Relaxed point defects in CsGaSe2 (C2/c)

Each is one defect in a periodic cell, named by the atoms that it adds and removes. Nearby atoms may have rearranged, and its site needn't be the most stable one. Unless it was free, the lattice is the bulk crystal's, which may come from another functional.

Zn in place of one Ga atom (Cs12Ga11Se24Zn, charge +1), relaxed in r2SCAN+rVV10:
48
Lattice="0 12.4845 0 1.1754 6.2423 -11.2711 -11.3547 6.2423 0.0699" pbc="T T T"
Se -9.5 13.548 -10.945
Se -1.527 13.936 -10.727
Se -5.248 20.065 -10.675
Cs 0.415 10.749 -9.872
Ga -3.327 12.53 -9.86
Ga -7.021 18.649 -9.861
Cs -7.114 10.717 -9.77
Cs -3.313 17.022 -9.686
Zn 0.355 6.173 -9.326
Se -8.862 20.01 -9.074
Se -5.173 13.823 -8.994
Se -1.333 7.664 -8.722
Se -2.732 11.211 -7.941
Se -6.478 17.35 -7.901
Se -10.147 11.142 -7.515
Cs -0.689 14.272 -7.161
Ga -8.274 18.737 -7.128
Cs -4.495 7.97 -7.005
Ga -4.517 12.555 -7.026
Ga -0.661 6.293 -6.819
Cs -8.23 14.219 -6.82
Se -10.094 17.346 -6.313
Se -6.218 11.12 -6.085
Se -2.432 17.355 -6.037
Se -7.717 7.588 -5.185
Se -3.898 13.851 -5.08
Se -0.075 7.588 -4.884
Cs -2 10.687 -4.418
Ga -9.455 18.637 -4.433
Ga -5.629 12.448 -4.157
Cs -5.617 16.982 -4.245
Ga -1.9 6.207 -4.104
Cs -9.472 10.711 -4.065
Se 0.016 13.74 -3.642
Se -3.712 7.594 -3.334
Se -7.438 13.791 -3.276
Se -8.822 17.308 -2.448
Se -5 11.193 -2.173
Se -1.365 4.921 -2.139
Ga -10.52 18.735 -1.814
Cs -6.807 8.019 -1.489
Ga -3.196 6.299 -1.363
Ga -6.877 12.469 -1.346
Cs -10.659 14.194 -1.323
Cs -3.155 14.287 -1.268
Se -5.008 4.943 -0.525
Se -8.687 11.047 -0.518
Se -0.793 11.515 -0.34
